Relaxed structures from a DFT study of Al on Si's site next to N on Si's site in Si (Fd-3m)

They can include metastable forms, forms that only their symmetry keeps from distorting, and reference structures, such as a clean host or a free molecule. Many lattices were held, and may come from another functional. Learned potentials proposed many of the starting structures, and made any amorphous part.

A supercell with the defect (1 Al, 1 N and 62 Si atoms), relaxed in r2SCAN:
64
Lattice="10.8884 0 0 0 0 10.8885 0 -10.8885 0" pbc="T T T"
Si 6.153 -10.252 0.647
Si 6.101 -4.696 0.614
Si 3.439 -2.066 0.644
Si 8.775 -2.015 0.606
Si 0.689 -10.208 0.681
Si 3.4 -7.499 0.684
Si 8.852 -7.477 0.672
Si 0.669 -4.768 0.675
Si 4.778 -8.872 2.018
Si 10.209 -8.844 2.04
Si 2.042 -6.124 2.041
Si 7.488 -6.089 2.001
Si 4.744 -3.407 2.045
Si 10.175 -3.397 2
Si 2.069 -0.69 2.014
Si 7.499 -0.658 2.046
Si 3.402 -10.207 3.395
Si 8.855 -10.214 3.416
Si 0.683 -7.489 3.399
Si 6.118 -7.48 3.41
Si 3.409 -4.77 3.413
Si 8.851 -4.764 3.39
Si 0.679 -2.039 3.405
Si 6.127 -2.043 3.39
Si 7.492 -3.404 4.749
Si 7.483 -8.884 4.797
Si 2.042 -8.844 4.761
Si 4.763 -6.092 4.795
Si 10.213 -6.129 4.758
Si 2.083 -3.401 4.796
Si 4.766 -0.679 4.753
Si 10.185 -0.684 4.789
Si 0.668 -10.212 6.119
Si 3.41 -7.477 6.118
Si 8.848 -7.5 6.126
Si 0.693 -4.765 6.121
Si 6.092 -10.282 6.202
Si 6.154 -4.716 6.174
Si 8.798 -2.068 6.175
Si 3.477 -2.016 6.197
Si 10.175 -8.884 7.491
Si 4.741 -8.842 7.482
Si 2.082 -6.091 7.483
Si 7.49 -6.139 7.483
Si 10.223 -3.406 7.48
Si 2.037 -0.659 7.473
Si 4.989 -3.234 7.655
Si 7.317 -0.902 7.655
Si 3.437 -10.251 8.818
Si 6.122 -7.499 8.85
Si 8.798 -4.716 8.82
N 6.207 -2.131 8.765
Si 0.694 -2.044 8.844
Si 8.769 -10.284 8.88
Si 0.673 -7.48 8.855
Si 3.469 -4.697 8.87
Si 7.316 -3.233 9.983
Al 4.986 -0.895 9.986
Si 2.066 -8.871 10.195
Si 7.487 -8.844 10.23
Si 4.762 -6.133 10.21
Si 10.177 -6.092 10.21
Si 2.039 -3.408 10.228
Si 10.22 -0.681 10.206

A supercell with the defect (1 Al, 1 N and 62 Si atoms), relaxed in HSE06:
64
Lattice="10.8884 0 0 0 0 10.8885 0 -10.8885 0" pbc="T T T"
Si 6.154 -10.251 0.646
Si 6.1 -4.694 0.612
Si 3.437 -2.068 0.646
Si 8.772 -2.013 0.604
Si 0.688 -10.208 0.681
Si 3.4 -7.5 0.684
Si 8.852 -7.477 0.672
Si 0.668 -4.769 0.675
Si 4.778 -8.871 2.018
Si 10.209 -8.844 2.04
Si 2.041 -6.124 2.041
Si 7.487 -6.088 1.999
Si 4.744 -3.407 2.045
Si 10.174 -3.396 1.998
Si 2.068 -0.691 2.015
Si 7.498 -0.657 2.047
Si 3.402 -10.207 3.395
Si 8.854 -10.214 3.417
Si 0.683 -7.489 3.4
Si 6.119 -7.481 3.411
Si 3.409 -4.771 3.414
Si 8.851 -4.765 3.389
Si 0.678 -2.04 3.406
Si 6.127 -2.043 3.39
Si 7.493 -3.405 4.748
Si 7.482 -8.885 4.799
Si 2.042 -8.844 4.762
Si 4.764 -6.092 4.796
Si 10.214 -6.129 4.758
Si 2.086 -3.4 4.798
Si 4.766 -0.679 4.753
Si 10.183 -0.684 4.79
Si 0.667 -10.213 6.119
Si 3.41 -7.476 6.118
Si 8.848 -7.501 6.126
Si 0.694 -4.766 6.121
Si 6.091 -10.285 6.205
Si 6.156 -4.715 6.175
Si 8.797 -2.07 6.175
Si 3.479 -2.015 6.199
Si 10.174 -8.886 7.492
Si 4.742 -8.841 7.482
Si 2.084 -6.089 7.484
Si 7.492 -6.139 7.482
Si 10.223 -3.406 7.479
Si 2.037 -0.659 7.474
Si 4.997 -3.229 7.659
Si 7.313 -0.909 7.66
Si 3.437 -10.251 8.816
Si 6.122 -7.499 8.85
Si 8.797 -4.714 8.819
N 6.213 -2.135 8.76
Si 0.693 -2.045 8.845
Si 8.767 -10.286 8.881
Si 0.673 -7.48 8.854
Si 3.472 -4.694 8.871
Si 7.312 -3.228 9.977
Al 4.985 -0.896 9.986
Si 2.066 -8.872 10.195
Si 7.488 -8.843 10.229
Si 4.762 -6.132 10.21
Si 10.176 -6.091 10.208
Si 2.038 -3.408 10.227
Si 10.22 -0.68 10.205

A supercell with the defect (1 Al, 1 N and 62 Si atoms), relaxed in PBEsol:
64
Lattice="10.8884 0 0 0 0 10.8885 0 -10.8885 0" pbc="T T T"
Si 6.148 -10.257 0.643
Si 6.103 -4.692 0.609
Si 3.443 -2.059 0.639
Si 8.77 -2.014 0.603
Si 0.687 -10.206 0.682
Si 3.398 -7.499 0.686
Si 8.851 -7.475 0.672
Si 0.669 -4.766 0.675
Si 4.777 -8.873 2.017
Si 10.207 -8.843 2.041
Si 2.041 -6.122 2.042
Si 7.487 -6.086 1.998
Si 4.743 -3.406 2.043
Si 10.172 -3.394 1.998
Si 2.071 -0.69 2.013
Si 7.499 -0.655 2.047
Si 3.402 -10.206 3.396
Si 8.854 -10.212 3.419
Si 0.683 -7.488 3.399
Si 6.118 -7.48 3.41
Si 3.41 -4.769 3.413
Si 8.852 -4.764 3.39
Si 0.681 -2.04 3.404
Si 6.128 -2.043 3.387
Si 7.493 -3.403 4.748
Si 7.479 -8.886 4.801
Si 2.041 -8.843 4.763
Si 4.763 -6.091 4.795
Si 10.213 -6.13 4.759
Si 2.087 -3.399 4.799
Si 4.766 -0.681 4.751
Si 10.185 -0.686 4.789
Si 0.666 -10.211 6.12
Si 3.411 -7.476 6.117
Si 8.848 -7.5 6.127
Si 0.693 -4.766 6.119
Si 6.09 -10.288 6.209
Si 6.153 -4.715 6.175
Si 8.795 -2.065 6.177
Si 3.482 -2.017 6.201
Si 10.171 -8.887 7.497
Si 4.739 -8.843 7.484
Si 2.084 -6.089 7.483
Si 7.49 -6.14 7.484
Si 10.223 -3.405 7.479
Si 2.037 -0.658 7.473
Si 4.995 -3.23 7.658
Si 7.311 -0.909 7.662
Si 3.44 -10.256 8.823
Si 8.796 -4.713 8.821
N 6.211 -2.138 8.76
Si 0.696 -2.045 8.843
Si 8.763 -10.289 8.884
Si 0.673 -7.48 8.856
Si 6.121 -7.501 8.85
Si 3.473 -4.693 8.867
Si 7.313 -3.227 9.977
Al 5.001 -0.909 9.969
Si 2.067 -8.873 10.196
Si 7.485 -8.844 10.233
Si 4.761 -6.133 10.21
Si 10.176 -6.09 10.21
Si 2.04 -3.407 10.228
Si 10.222 -0.682 10.206

A supercell with the defect (1 Al, 1 N and 62 Si atoms), relaxed in RPBE:
64
Lattice="10.8884 0 0 0 0 10.8885 0 -10.8885 0" pbc="T T T"
Si 6.147 -10.254 0.645
Si 6.103 -4.695 0.613
Si 3.442 -2.06 0.641
Si 8.774 -2.016 0.606
Si 0.688 -10.207 0.681
Si 3.399 -7.499 0.685
Si 8.851 -7.476 0.672
Si 0.669 -4.767 0.675
Si 4.778 -8.872 2.018
Si 10.208 -8.844 2.04
Si 2.041 -6.123 2.042
Si 7.486 -6.088 2.001
Si 4.744 -3.405 2.044
Si 10.174 -3.395 1.999
Si 2.07 -0.69 2.014
Si 7.498 -0.657 2.046
Si 3.402 -10.206 3.396
Si 8.854 -10.213 3.418
Si 0.683 -7.488 3.4
Si 6.119 -7.481 3.41
Si 3.41 -4.769 3.413
Si 8.851 -4.763 3.39
Si 0.681 -2.04 3.404
Si 6.128 -2.043 3.389
Si 7.492 -3.404 4.75
Si 7.48 -8.884 4.799
Si 2.042 -8.844 4.762
Si 4.764 -6.093 4.794
Si 10.212 -6.129 4.759
Si 2.085 -3.399 4.797
Si 4.766 -0.68 4.752
Si 10.186 -0.686 4.788
Si 0.667 -10.212 6.12
Si 3.41 -7.476 6.118
Si 8.848 -7.499 6.127
Si 0.692 -4.765 6.12
Si 6.093 -10.283 6.204
Si 6.151 -4.717 6.173
Si 8.799 -2.065 6.174
Si 3.478 -2.017 6.198
Si 10.173 -8.885 7.495
Si 4.74 -8.842 7.484
Si 2.082 -6.09 7.484
Si 7.489 -6.14 7.484
Si 10.222 -3.405 7.48
Si 2.037 -0.658 7.474
Si 4.985 -3.237 7.652
Si 7.319 -0.899 7.652
Si 3.439 -10.253 8.822
Si 8.799 -4.717 8.822
N 6.21 -2.134 8.762
Si 0.695 -2.045 8.844
Si 8.767 -10.284 8.881
Si 0.673 -7.481 8.854
Si 6.122 -7.501 8.851
Si 3.47 -4.696 8.868
Si 7.32 -3.236 9.987
Al 4.99 -0.899 9.981
Si 2.066 -8.872 10.194
Si 7.485 -8.845 10.232
Si 4.762 -6.132 10.21
Si 10.178 -6.092 10.209
Si 2.04 -3.407 10.228
Si 10.221 -0.682 10.205
